Relaxed structures from a DFT study of an adatom of Cr on free-standing monolayer 2H-MoTe2

They can include metastable forms and reference structures, such as a clean host or a free molecule. Learned potentials proposed many of the starting structures, and made any amorphous part.

A slab (CrMo36Te72, net moment 6 μB), relaxed in HSE06:
109
Lattice="21.0747 0 0 -10.5374 18.2512 0 0 0 20" pbc="T T F"
Te 0.001 2.02 7.344
Te 3.518 2.031 7.295
Te 7.024 2.027 7.287
Te 10.538 2.027 7.277
Te 14.052 2.027 7.287
Te 17.558 2.031 7.295
Te -1.758 5.065 7.296
Te 1.759 5.065 7.295
Te 5.268 5.069 7.287
Te 8.782 5.07 7.275
Te 12.295 5.07 7.275
Te 15.808 5.069 7.287
Te -3.511 8.113 7.279
Te 0.001 8.105 7.288
Te 3.512 8.113 7.279
Te 7.025 8.112 7.277
Te 10.538 8.112 7.275
Te 14.051 8.112 7.277
Te -5.267 11.154 7.279
Te -1.756 11.154 7.28
Te 1.757 11.154 7.28
Te 5.268 11.154 7.279
Te 8.782 11.155 7.287
Te 12.294 11.155 7.287
Te -7.03 14.196 7.295
Te -3.517 14.199 7.288
Te 0.001 14.196 7.28
Te 3.519 14.199 7.288
Te 7.031 14.196 7.295
Te 10.538 14.19 7.295
Te -8.787 17.241 7.344
Te -5.271 17.242 7.295
Te -1.755 17.236 7.279
Te 1.757 17.236 7.279
Te 5.273 17.242 7.295
Te 8.789 17.242 7.344
Mo 0.001 0 9.141
Mo 3.548 0.028 9.097
Mo 10.538 -0.001 9.066
Mo 17.529 0.029 9.097
Mo 5.273 3.044 9.08
Mo 8.785 3.044 9.065
Mo 12.291 3.044 9.065
Mo 15.804 3.044 9.081
Mo 1.799 3.058 9.097
Mo 19.278 3.058 9.097
Mo -3.513 6.094 9.074
Mo 0.001 6.08 9.083
Mo 3.515 6.094 9.073
Mo 7.029 6.086 9.065
Mo 10.538 6.084 9.061
Mo 14.047 6.086 9.065
Mo -5.267 9.126 9.066
Mo -1.757 9.127 9.069
Mo 1.759 9.127 9.068
Mo 5.269 9.126 9.065
Mo 8.782 9.122 9.065
Mo 12.295 9.121 9.065
Mo -7.016 12.161 9.074
Mo -3.512 12.165 9.069
Mo 0.001 12.168 9.066
Mo 3.513 12.165 9.069
Mo 7.017 12.161 9.074
Mo 10.538 12.164 9.08
Mo -5.271 15.212 9.083
Mo -1.753 15.211 9.069
Mo 1.755 15.211 9.069
Mo 5.273 15.211 9.083
Mo 8.789 15.165 9.097
Mo 12.287 15.165 9.097
Mo -3.502 18.247 9.074
Mo 3.504 18.247 9.074
Te 3.541 2.044 10.893
Te 7.038 2.03 10.857
Te 10.538 2.029 10.852
Te 14.038 2.03 10.858
Te 17.535 2.044 10.893
Te 0.001 2.091 10.89
Te -1.767 5.092 10.872
Te 1.769 5.092 10.872
Te 5.277 5.08 10.857
Te 8.785 5.072 10.851
Te 12.291 5.072 10.851
Te 15.799 5.08 10.858
Te -3.514 8.12 10.858
Te 0.001 8.118 10.858
Te 3.516 8.12 10.858
Te 7.026 8.112 10.852
Te 10.538 8.108 10.851
Te 14.05 8.111 10.852
Te -5.262 11.147 10.858
Te 5.264 11.147 10.858
Te 8.777 11.142 10.857
Te 12.299 11.142 10.857
Te -1.754 11.155 10.855
Te 1.756 11.155 10.855
Te -7.011 14.174 10.873
Te -3.506 14.192 10.858
Te 0.001 14.194 10.855
Te 3.508 14.192 10.858
Te 7.013 14.174 10.873
Te 10.538 14.163 10.893
Te -8.726 17.206 10.89
Te -5.243 17.237 10.873
Te -1.747 17.235 10.858
Te 1.749 17.235 10.858
Te 5.245 17.237 10.873
Te 8.728 17.206 10.89
Cr 0.001 0.001 12.725

A slab (CrMo36Te72, net moment 6 μB), relaxed in HSE06:
109
Lattice="21.0747 0 0 -10.5374 18.2512 0 0 0 20" pbc="T T F"
Te 3.514 2.026 7.147
Te 7.026 2.025 7.143
Te 10.536 2.025 7.142
Te 14.048 2.026 7.148
Te 1.755 5.072 7.147
Te 5.267 5.068 7.143
Te 8.781 5.068 7.138
Te 12.295 5.069 7.143
Te 15.807 5.072 7.147
Te 3.51 8.113 7.142
Te 7.024 8.112 7.138
Te 10.538 8.112 7.138
Te 14.052 8.113 7.143
Te -5.267 11.154 7.148
Te 1.755 11.154 7.148
Te 5.266 11.154 7.142
Te 8.781 11.155 7.143
Te 12.296 11.154 7.143
Te 7.022 14.195 7.148
Te 10.54 14.195 7.147
Te -1.756 17.235 7.148
Te -0.005 2.025 7.176
Te 17.567 2.025 7.176
Te -1.756 5.059 7.167
Te -3.51 8.107 7.153
Te -0.002 8.107 7.153
Te -1.756 11.152 7.15
Te -7.027 14.199 7.153
Te -3.513 14.195 7.15
Te 0.001 14.195 7.15
Te 3.515 14.199 7.153
Te -8.791 17.242 7.168
Te -5.273 17.237 7.153
Te 1.761 17.237 7.153
Te 5.278 17.242 7.167
Te 8.781 17.243 7.176
Mo 3.512 0.003 8.945
Mo 7.026 0 8.935
Mo 10.536 0.001 8.935
Mo 14.05 0.003 8.945
Mo 5.274 3.04 8.931
Mo 8.781 3.042 8.928
Mo 12.288 3.04 8.931
Mo 1.774 3.052 8.933
Mo 15.788 3.052 8.933
Mo 0.002 6.082 8.945
Mo 3.514 6.088 8.931
Mo 7.026 6.084 8.926
Mo 10.536 6.084 8.926
Mo 14.048 6.088 8.931
Mo 17.56 6.082 8.945
Mo -5.27 9.126 8.935
Mo -1.756 9.126 8.939
Mo 1.757 9.125 8.934
Mo 5.269 9.125 8.928
Mo 8.781 9.124 8.926
Mo 12.293 9.125 8.928
Mo -7.025 12.166 8.935
Mo -3.512 12.167 8.937
Mo 0 12.167 8.937
Mo 3.513 12.166 8.934
Mo 7.021 12.163 8.931
Mo 10.541 12.164 8.931
Mo -5.268 15.208 8.939
Mo -1.756 15.209 8.937
Mo 1.756 15.208 8.939
Mo 5.271 15.208 8.945
Mo 8.781 15.189 8.933
Mo 12.291 15.207 8.945
Mo -0.001 0 8.971
Mo 17.562 -0.001 8.971
Mo -1.756 3.041 8.971
Te 3.526 2.034 10.727
Te 7.029 2.03 10.719
Te 10.533 2.03 10.719
Te 14.037 2.034 10.727
Te -1.756 5.083 10.741
Te 1.768 5.077 10.727
Te 5.273 5.072 10.714
Te 8.781 5.071 10.714
Te 12.289 5.072 10.714
Te 15.794 5.077 10.727
Te -3.516 8.115 10.726
Te 0.003 8.115 10.726
Te 3.516 8.113 10.719
Te 7.026 8.11 10.714
Te 10.535 8.11 10.714
Te 14.046 8.113 10.719
Te 5.269 11.149 10.719
Te 8.781 11.148 10.714
Te 12.293 11.149 10.719
Te -5.269 11.153 10.722
Te -1.756 11.155 10.725
Te 1.757 11.153 10.722
Te -7.023 14.19 10.726
Te -3.511 14.194 10.725
Te -0.001 14.194 10.725
Te 3.511 14.19 10.726
Te 7.024 14.18 10.727
Te 10.538 14.18 10.727
Te -8.769 17.23 10.741
Te -5.264 17.238 10.726
Te -1.756 17.238 10.722
Te 1.751 17.238 10.726
Te 5.256 17.23 10.741
Te 0.01 2.033 10.757
Te 17.552 2.033 10.756
Te 8.781 17.225 10.757
Cr 19.319 1.014 12.862

A slab (CrMo36Te72, net moment 4 μB), relaxed in HSE06:
109
Lattice="21.0747 0 0 -10.5374 18.2512 0 0 0 20" pbc="T T F"
Te 3.477 14.159 7.348
Te -0.008 2.04 7.413
Te 3.507 2.031 7.394
Te 7.029 2.03 7.375
Te 10.553 2.025 7.398
Te 14.067 2.028 7.405
Te 17.57 2.09 7.407
Te -1.748 5.09 7.396
Te 1.757 5.071 7.384
Te 5.271 5.068 7.377
Te 8.784 5.067 7.375
Te 12.296 5.067 7.382
Te 15.8 5.081 7.404
Te -3.515 8.115 7.378
Te -0.004 8.118 7.372
Te 3.51 8.106 7.373
Te 7.025 8.11 7.373
Te 10.539 8.107 7.374
Te 14.049 8.118 7.371
Te 1.74 11.141 7.368
Te 5.256 11.149 7.391
Te 12.298 11.15 7.371
Te -5.269 11.158 7.373
Te -1.763 11.156 7.37
Te 8.784 11.151 7.389
Te -7.03 14.204 7.39
Te -3.514 14.2 7.371
Te 0.002 14.2 7.394
Te 7.03 14.174 7.405
Te 10.555 14.18 7.369
Te -8.788 17.246 7.395
Te -5.266 17.242 7.379
Te -1.752 17.24 7.375
Te 1.775 17.237 7.393
Te 5.325 17.217 7.521
Te 8.759 17.237 7.493
Mo 0.045 0.028 9.208
Mo 7.031 0.005 9.165
Mo 14.009 0.027 9.207
Mo 5.276 3.043 9.167
Mo 8.78 3.044 9.166
Mo -1.744 3.092 9.21
Mo 1.755 3.057 9.186
Mo 12.311 3.053 9.185
Mo 15.797 3.07 9.209
Mo -3.509 6.103 9.181
Mo 0.012 6.107 9.172
Mo 3.514 6.083 9.165
Mo 7.029 6.083 9.161
Mo 10.539 6.079 9.164
Mo 14.035 6.107 9.171
Mo -5.271 9.131 9.162
Mo -1.761 9.133 9.163
Mo 1.749 9.122 9.161
Mo 5.263 9.112 9.163
Mo 8.785 9.114 9.163
Mo 12.297 9.126 9.16
Mo 7.021 12.142 9.179
Mo -3.514 12.173 9.16
Mo -0.008 12.153 9.163
Mo 3.469 12.154 9.17
Mo 10.562 12.163 9.171
Mo 14.05 12.162 9.163
Mo 5.188 15.047 9.199
Mo 8.833 15.106 9.202
Mo -5.26 15.214 9.165
Mo -1.769 15.216 9.165
Mo 1.774 15.205 9.18
Mo 12.284 15.212 9.181
Mo -7.016 18.246 9.175
Mo 0.001 18.234 9.174
Mo 17.599 0.179 9.267
Te 7.025 8.108 10.949
Te 10.54 8.109 10.948
Te 5.248 11.134 10.949
Te -5.267 11.159 10.949
Te -7.016 14.193 10.948
Te -0.012 14.191 10.943
Te 5.239 17.162 10.913
Te 3.525 2.031 10.956
Te 7.029 2.029 10.955
Te 10.535 2.026 10.951
Te 14.041 2.041 10.993
Te 0.017 2.054 10.988
Te -1.734 5.135 10.976
Te 1.766 5.089 10.963
Te 5.275 5.072 10.95
Te 8.781 5.071 10.951
Te 12.287 5.084 10.963
Te 15.785 5.126 10.967
Te -3.515 8.135 10.958
Te -0.001 8.131 10.956
Te 3.509 8.109 10.95
Te 14.046 8.131 10.956
Te 1.733 11.133 10.959
Te 8.792 11.136 10.951
Te 12.306 11.142 10.956
Te -1.766 11.158 10.952
Te 3.452 14.131 11.017
Te 7.028 14.143 10.981
Te 10.581 14.149 10.999
Te -3.514 14.195 10.954
Te -8.747 17.235 10.979
Te -5.255 17.238 10.956
Te -1.762 17.235 10.959
Te 1.736 17.227 10.979
Te 8.847 17.183 10.95
Te 17.569 2.206 11.051
Cr 17.548 0.001 12.652

A slab (CrMo36Te72, net moment 4 μB), relaxed in HSE06:
109
Lattice="21.0747 0 0 -10.5374 18.2512 0 0 0 20" pbc="T T F"
Te 6.991 14.158 7.349
Te 3.503 2.04 7.412
Te 7.018 2.03 7.395
Te 10.541 2.029 7.375
Te 14.065 2.025 7.398
Te 17.579 2.03 7.404
Te 0.007 2.092 7.403
Te -1.763 5.082 7.405
Te 1.764 5.09 7.398
Te 5.269 5.071 7.384
Te 8.783 5.067 7.378
Te 12.296 5.066 7.377
Te 15.808 5.067 7.382
Te -3.513 8.118 7.373
Te -0.003 8.116 7.379
Te 3.508 8.118 7.374
Te 7.022 8.105 7.376
Te 10.537 8.109 7.375
Te 14.051 8.106 7.377
Te -5.264 11.148 7.372
Te 5.252 11.139 7.369
Te 8.768 11.147 7.392
Te 12.297 11.149 7.391
Te -1.757 11.157 7.375
Te 1.749 11.155 7.373
Te -7.008 14.177 7.368
Te -3.518 14.202 7.391
Te -0.002 14.199 7.37
Te 3.515 14.199 7.394
Te 10.543 14.171 7.402
Te -5.277 17.244 7.393
Te -1.754 17.241 7.378
Te 1.76 17.239 7.375
Te 5.288 17.237 7.39
Te -8.805 17.235 7.493
Te 8.838 17.217 7.518
Mo 3.557 0.027 9.206
Mo 10.543 0.004 9.164
Mo 17.522 0.027 9.204
Mo 8.788 3.041 9.167
Mo 12.292 3.042 9.167
Mo -1.765 3.069 9.208
Mo 1.767 3.09 9.209
Mo 5.265 3.056 9.186
Mo 15.823 3.053 9.185
Mo 0.003 6.104 9.182
Mo 3.525 6.107 9.174
Mo 7.026 6.081 9.167
Mo 10.54 6.083 9.163
Mo 14.052 6.078 9.166
Mo 17.546 6.106 9.173
Mo -5.266 9.126 9.163
Mo -1.758 9.131 9.165
Mo 1.751 9.132 9.165
Mo 5.261 9.122 9.163
Mo 8.776 9.111 9.165
Mo 12.297 9.112 9.165
Mo 10.532 12.141 9.18
Mo -6.999 12.162 9.171
Mo -3.512 12.161 9.164
Mo -0.002 12.174 9.161
Mo 3.505 12.153 9.164
Mo 6.981 12.153 9.171
Mo 8.705 15.047 9.197
Mo 12.344 15.102 9.2
Mo -5.28 15.211 9.18
Mo -1.747 15.213 9.165
Mo 1.743 15.215 9.164
Mo 5.287 15.205 9.179
Mo -3.505 18.244 9.174
Mo 3.514 18.233 9.173
Mo 0.035 0.182 9.263
Te 8.76 11.134 10.95
Te -3.504 14.193 10.948
Te 3.502 14.191 10.943
Te -8.719 17.183 10.945
Te 8.753 17.163 10.909
Te 7.036 2.029 10.955
Te 10.541 2.028 10.956
Te 14.048 2.025 10.95
Te 17.553 2.04 10.992
Te 3.528 2.052 10.987
Te -1.778 5.124 10.968
Te 1.778 5.133 10.976
Te 5.278 5.087 10.965
Te 8.786 5.07 10.951
Te 12.293 5.069 10.952
Te 15.799 5.083 10.965
Te -3.516 8.13 10.958
Te -0.003 8.134 10.961
Te 3.511 8.13 10.958
Te 7.021 8.108 10.951
Te 10.537 8.107 10.952
Te 14.052 8.108 10.95
Te -5.257 11.141 10.958
Te 5.245 11.133 10.961
Te 12.304 11.135 10.951
Te -1.754 11.159 10.951
Te 1.747 11.158 10.953
Te -6.982 14.148 10.999
Te 6.966 14.132 11.014
Te 10.541 14.143 10.982
Te -0.001 14.195 10.955
Te -5.237 17.234 10.978
Te -1.743 17.237 10.955
Te 1.75 17.235 10.957
Te 5.25 17.227 10.978
Te 0.005 2.205 11.052
Cr 10.522 18.248 12.651

A slab (CrMo36Te72, charge +2, net moment 4 μB), relaxed in HSE06:
109
Lattice="21.0747 0 0 -10.5374 18.2512 0 0 0 20" pbc="T T F"
Te 0.001 2.03 7.332
Te 3.517 2.028 7.295
Te 7.024 2.031 7.284
Te 10.539 2.032 7.279
Te 14.051 2.03 7.286
Te 17.556 2.032 7.301
Te -1.763 5.064 7.29
Te 1.758 5.065 7.292
Te 5.272 5.068 7.291
Te 8.783 5.07 7.275
Te 12.291 5.073 7.279
Te 15.804 5.072 7.287
Te -3.516 8.111 7.279
Te 0.002 8.104 7.289
Te 3.516 8.11 7.277
Te 7.025 8.113 7.277
Te 10.538 8.114 7.274
Te 14.048 8.113 7.278
Te -5.267 11.154 7.278
Te -1.757 11.152 7.278
Te 1.756 11.153 7.277
Te 5.27 11.155 7.275
Te 8.784 11.154 7.29
Te 12.291 11.156 7.286
Te -7.028 14.193 7.296
Te -3.519 14.2 7.283
Te 0 14.199 7.277
Te 3.518 14.199 7.287
Te 7.03 14.196 7.295
Te 10.542 14.194 7.294
Te -8.78 17.238 7.33
Te -5.267 17.246 7.295
Te -1.755 17.238 7.278
Te 1.756 17.241 7.279
Te 5.272 17.246 7.291
Te 8.784 17.236 7.332
Mo 0 0 9.117
Mo 3.53 0.015 9.1
Mo 7.038 0.006 9.077
Mo 10.536 0.004 9.069
Mo 14.046 0 9.077
Mo 17.545 0.013 9.101
Mo 5.271 3.039 9.085
Mo 8.781 3.045 9.071
Mo 12.294 3.046 9.071
Mo 15.797 3.048 9.085
Mo 1.786 3.052 9.1
Mo 19.295 3.053 9.1
Mo -3.512 6.09 9.077
Mo -0.005 6.072 9.081
Mo 3.512 6.09 9.077
Mo 7.036 6.089 9.071
Mo 10.532 6.09 9.068
Mo 14.045 6.086 9.071
Mo -5.272 9.129 9.069
Mo -1.761 9.123 9.07
Mo 1.766 9.126 9.069
Mo 5.267 9.13 9.069
Mo 8.783 9.118 9.07
Mo 12.291 9.125 9.071
Mo -7.02 12.156 9.077
Mo -3.511 12.169 9.07
Mo -0.001 12.171 9.067
Mo 3.515 12.16 9.069
Mo 7.019 12.162 9.076
Mo 10.539 12.173 9.085
Mo -5.271 15.215 9.081
Mo -1.757 15.209 9.07
Mo 1.755 15.214 9.069
Mo 5.273 15.22 9.081
Mo 8.79 15.18 9.1
Mo 12.291 15.187 9.101
Te 3.536 2.039 10.891
Te 7.038 2.031 10.869
Te 10.538 2.031 10.86
Te 14.037 2.03 10.868
Te 17.538 2.042 10.887
Te 0.002 2.082 10.87
Te -1.77 5.093 10.88
Te 1.766 5.093 10.878
Te 5.279 5.08 10.861
Te 8.786 5.072 10.863
Te 12.288 5.074 10.86
Te 15.797 5.084 10.867
Te -3.518 8.12 10.864
Te 0.002 8.116 10.857
Te 3.517 8.119 10.865
Te 7.024 8.114 10.861
Te 10.538 8.111 10.864
Te 14.048 8.113 10.861
Te -5.26 11.149 10.864
Te 5.263 11.149 10.866
Te 8.777 11.143 10.863
Te 12.298 11.144 10.867
Te -1.754 11.153 10.858
Te 1.754 11.155 10.858
Te -7.007 14.172 10.874
Te -3.508 14.194 10.863
Te 0 14.196 10.859
Te 3.508 14.192 10.858
Te 7.009 14.175 10.874
Te 10.542 14.172 10.893
Te -8.735 17.212 10.874
Te -5.239 17.239 10.874
Te -1.747 17.235 10.863
Te 1.748 17.238 10.863
Te 5.244 17.238 10.879
Te 8.739 17.208 10.873
Cr 0.002 0.006 12.726

A slab (CrMo36Te72, charge -1, net moment 5 μB), relaxed in r2SCAN+rVV10:
109
Lattice="21.2375 0 0 -10.6187 18.3922 0 0 0 20" pbc="T T F"
Te 3.545 2.048 7.322
Te 7.08 2.047 7.311
Te 10.622 2.046 7.302
Te 14.163 2.047 7.312
Te 17.698 2.048 7.322
Te -1.768 5.102 7.324
Te 1.773 5.103 7.323
Te 5.312 5.109 7.312
Te 8.852 5.111 7.303
Te 12.391 5.111 7.302
Te 15.931 5.11 7.311
Te -3.536 8.176 7.307
Te 0.003 8.169 7.313
Te 3.542 8.176 7.307
Te 7.081 8.177 7.302
Te 10.622 8.177 7.302
Te 14.161 8.177 7.303
Te -5.307 11.243 7.307
Te -1.767 11.242 7.308
Te 1.773 11.242 7.308
Te 5.313 11.243 7.307
Te 8.853 11.243 7.312
Te 12.389 11.244 7.312
Te -7.084 14.312 7.324
Te -3.544 14.311 7.313
Te 0.003 14.308 7.308
Te 3.549 14.312 7.313
Te 7.091 14.312 7.324
Te 10.622 14.304 7.322
Te -5.314 17.378 7.324
Te -1.768 17.373 7.307
Te 1.774 17.373 7.307
Te 5.319 17.378 7.323
Te 0.003 2.028 7.377
Te -8.862 17.381 7.378
Te 8.867 17.382 7.378
Mo 3.564 0.029 9.129
Mo 7.088 0.004 9.104
Mo 10.622 0.004 9.097
Mo 14.155 0.002 9.104
Mo 17.677 0.029 9.129
Mo 1.807 3.074 9.128
Mo 5.316 3.069 9.11
Mo 8.856 3.069 9.096
Mo 12.387 3.07 9.096
Mo 15.928 3.071 9.11
Mo 19.437 3.072 9.129
Mo -3.541 6.139 9.104
Mo 0.003 6.131 9.113
Mo 3.546 6.138 9.104
Mo 7.085 6.136 9.096
Mo 10.622 6.133 9.093
Mo 14.158 6.136 9.096
Mo -5.308 9.198 9.097
Mo -1.767 9.198 9.1
Mo 1.772 9.198 9.1
Mo 5.314 9.198 9.097
Mo 8.851 9.194 9.096
Mo 12.392 9.194 9.096
Mo -7.073 12.258 9.104
Mo -3.537 12.265 9.1
Mo 0.003 12.264 9.098
Mo 3.543 12.264 9.1
Mo 7.079 12.258 9.104
Mo 10.621 12.26 9.11
Mo -5.309 15.331 9.114
Mo -1.768 15.329 9.1
Mo 1.773 15.33 9.1
Mo 5.315 15.331 9.114
Mo 8.865 15.297 9.129
Mo 12.379 15.296 9.129
Mo 0.002 0.003 9.191
Te 7.094 2.05 10.894
Te 10.622 2.047 10.889
Te 14.15 2.05 10.893
Te 0.003 2.121 10.944
Te 3.569 2.062 10.931
Te 17.674 2.061 10.931
Te -1.779 5.132 10.906
Te 1.785 5.133 10.907
Te 5.321 5.119 10.894
Te 8.855 5.113 10.887
Te 12.388 5.113 10.887
Te 15.922 5.12 10.894
Te -3.54 8.183 10.892
Te 0.003 8.182 10.895
Te 3.545 8.183 10.892
Te 7.082 8.176 10.889
Te 10.622 8.173 10.887
Te 14.16 8.177 10.889
Te -5.303 11.237 10.893
Te -1.766 11.243 10.89
Te 1.772 11.243 10.89
Te 5.308 11.237 10.892
Te 8.849 11.23 10.894
Te 12.394 11.231 10.894
Te -7.064 14.287 10.908
Te -3.532 14.305 10.896
Te 0.003 14.306 10.89
Te 3.538 14.305 10.895
Te 7.07 14.287 10.907
Te 10.622 14.276 10.932
Te -8.782 17.335 10.943
Te 8.787 17.336 10.943
Te -5.283 17.373 10.907
Te -1.76 17.372 10.892
Te 1.766 17.372 10.892
Te 5.288 17.373 10.908
Cr 0.002 0.003 12.698

A slab (CrMo36Te72, charge -1, net moment 5 μB), relaxed in r2SCAN+rVV10:
109
Lattice="21.2375 0 0 -10.6187 18.3922 0 0 0 20" pbc="T T F"
Te -0.004 2.041 7.242
Te 3.542 2.042 7.205
Te 7.082 2.04 7.195
Te 10.621 2.041 7.196
Te 14.16 2.042 7.205
Te 17.703 2.039 7.238
Te -1.769 5.093 7.23
Te 1.769 5.112 7.204
Te 5.308 5.108 7.196
Te 8.85 5.108 7.191
Te 12.392 5.107 7.195
Te 15.932 5.11 7.205
Te -3.535 8.167 7.21
Te 0 8.167 7.211
Te 3.539 8.177 7.197
Te 7.08 8.175 7.19
Te 10.622 8.175 7.19
Te 14.163 8.175 7.198
Te -5.305 11.24 7.202
Te -1.766 11.237 7.206
Te 1.771 11.24 7.202
Te 5.308 11.241 7.196
Te 8.849 11.243 7.198
Te 12.393 11.241 7.197
Te -7.082 14.311 7.211
Te -3.538 14.305 7.204
Te 0.005 14.307 7.205
Te 3.548 14.311 7.211
Te 7.08 14.305 7.204
Te 10.622 14.307 7.202
Te -8.86 17.376 7.225
Te -5.315 17.372 7.209
Te -1.767 17.369 7.203
Te 1.78 17.372 7.208
Te 5.323 17.378 7.227
Te 8.85 17.373 7.241
Mo 3.54 0.003 9.007
Mo 7.082 0.002 8.993
Mo 10.622 0.002 8.993
Mo 14.161 0.005 9.008
Mo 17.698 -0.002 9.038
Mo 1.794 3.081 8.996
Mo 5.318 3.064 8.99
Mo 8.85 3.065 8.985
Mo 12.385 3.065 8.99
Mo 15.912 3.076 8.997
Mo 19.465 3.063 9.039
Mo 0.004 6.127 9.009
Mo 3.544 6.137 8.99
Mo 7.082 6.132 8.982
Mo 10.62 6.132 8.982
Mo 14.158 6.133 8.991
Mo 17.695 6.128 9.009
Mo -5.308 9.196 8.994
Mo -1.768 9.195 9
Mo 1.773 9.197 8.994
Mo 5.313 9.196 8.986
Mo 8.85 9.193 8.982
Mo 12.388 9.196 8.985
Mo -7.077 12.26 8.993
Mo -3.536 12.262 8.996
Mo 0.004 12.263 8.996
Mo 3.543 12.259 8.994
Mo 7.075 12.259 8.991
Mo 10.623 12.261 8.99
Mo -5.306 15.327 8.999
Mo -1.767 15.325 8.995
Mo 1.773 15.328 8.999
Mo 5.32 15.326 9.007
Mo 8.85 15.301 8.997
Mo 12.382 15.326 9.007
Mo -10.616 18.388 9.037
Te 7.087 2.045 10.783
Te 10.615 2.047 10.782
Te 0.024 2.054 10.823
Te 3.559 2.05 10.792
Te 14.143 2.052 10.794
Te 17.676 2.052 10.827
Te -1.769 5.122 10.812
Te 1.787 5.121 10.795
Te 5.317 5.112 10.777
Te 8.85 5.111 10.774
Te 12.383 5.112 10.778
Te 15.915 5.119 10.796
Te -3.542 8.178 10.792
Te 0.006 8.179 10.792
Te 3.547 8.178 10.783
Te 7.084 8.173 10.776
Te 10.618 8.173 10.775
Te 14.154 8.177 10.781
Te -5.308 11.24 10.786
Te -1.767 11.242 10.788
Te 1.773 11.239 10.787
Te 5.311 11.234 10.783
Te 8.85 11.233 10.775
Te 12.39 11.234 10.781
Te -7.076 14.301 10.788
Te -3.536 14.304 10.789
Te 0.002 14.305 10.789
Te 3.542 14.3 10.789
Te 7.08 14.286 10.796
Te 10.622 14.287 10.796
Te 8.851 17.343 10.824
Te -8.835 17.361 10.813
Te -5.302 17.371 10.79
Te -1.768 17.372 10.784
Te 1.767 17.371 10.791
Te 5.298 17.363 10.812
Cr 19.471 1.036 12.81

A slab (CrMo36Te72, charge -1, net moment 3 μB), relaxed in r2SCAN+rVV10:
109
Lattice="21.2375 0 0 -10.6187 18.3922 0 0 0 20" pbc="T T F"
Te 8.849 5.114 7.449
Te 12.389 5.114 7.449
Te -3.534 8.179 7.441
Te 3.535 8.179 7.441
Te 7.079 8.179 7.446
Te 14.16 8.179 7.446
Te -5.293 11.231 7.449
Te -1.762 11.237 7.441
Te 1.763 11.237 7.441
Te 5.295 11.231 7.448
Te -7.012 14.269 7.396
Te 0 14.303 7.441
Te 7.013 14.269 7.396
Te -1.77 17.374 7.45
Te 1.771 17.374 7.449
Te 3.524 2.047 7.483
Te 7.066 2.045 7.468
Te 10.619 2.049 7.451
Te 14.173 2.045 7.468
Te 17.714 2.047 7.483
Te 0.001 2.105 7.476
Te -1.775 5.123 7.476
Te 1.776 5.123 7.476
Te 5.309 5.109 7.459
Te 15.93 5.109 7.459
Te 0.001 8.176 7.45
Te 10.619 8.191 7.452
Te 8.843 11.262 7.461
Te 12.395 11.261 7.461
Te -3.526 14.305 7.459
Te 3.527 14.305 7.459
Te 10.62 14.351 7.53
Te -5.321 17.366 7.475
Te 5.322 17.367 7.475
Te -8.895 17.359 7.594
Te 8.896 17.359 7.594
Mo 10.619 0.004 9.243
Mo 8.85 3.073 9.245
Mo 12.388 3.073 9.245
Mo 7.082 6.137 9.244
Mo 10.619 6.14 9.24
Mo 14.156 6.137 9.243
Mo -5.298 9.189 9.239
Mo -1.767 9.2 9.242
Mo 1.768 9.2 9.242
Mo 5.299 9.189 9.239
Mo 8.84 9.204 9.242
Mo 12.399 9.204 9.242
Mo -3.52 12.25 9.242
Mo 3.521 12.25 9.242
Mo -7.037 12.271 9.249
Mo 0 12.26 9.239
Mo 7.037 12.271 9.249
Mo -1.752 15.328 9.243
Mo 1.753 15.328 9.243
Mo 3.581 0.03 9.288
Mo 17.657 0.03 9.287
Mo -1.773 3.104 9.29
Mo 1.773 3.104 9.291
Mo 5.3 3.078 9.266
Mo 15.939 3.078 9.265
Mo -3.551 6.159 9.251
Mo 0.001 6.153 9.261
Mo 3.552 6.159 9.251
Mo 10.619 12.251 9.257
Mo -8.665 15.193 9.278
Mo 8.667 15.193 9.278
Mo -5.303 15.296 9.259
Mo 5.305 15.297 9.259
Mo -3.53 18.384 9.253
Mo 3.531 18.384 9.253
Mo 0 0.202 9.352
Te 7.085 2.045 11.04
Te 10.619 2.048 11.036
Te 14.154 2.045 11.039
Te 5.319 5.127 11.046
Te 8.853 5.118 11.035
Te 12.385 5.118 11.035
Te 15.92 5.127 11.046
Te -3.538 8.193 11.045
Te 0.001 8.196 11.045
Te 3.539 8.193 11.045
Te 7.078 8.182 11.034
Te 10.619 8.189 11.029
Te 14.16 8.181 11.034
Te -5.286 11.223 11.036
Te -1.76 11.239 11.039
Te 1.761 11.239 11.039
Te 5.287 11.223 11.036
Te 8.837 11.247 11.036
Te 12.402 11.247 11.036
Te -3.511 14.295 11.036
Te 0 14.299 11.04
Te 3.512 14.295 11.035
Te 10.62 14.322 11.006
Te -8.799 17.298 11.009
Te 8.801 17.299 11.009
Te -1.759 17.369 11.041
Te 1.759 17.369 11.041
Te 3.551 2.06 11.079
Te 17.688 2.06 11.079
Te -1.791 5.169 11.057
Te 1.792 5.17 11.057
Te -6.984 14.238 11.128
Te 6.984 14.238 11.128
Te -5.279 17.356 11.057
Te 5.28 17.356 11.057
Te 0 2.233 11.154
Cr 0 0.004 12.604
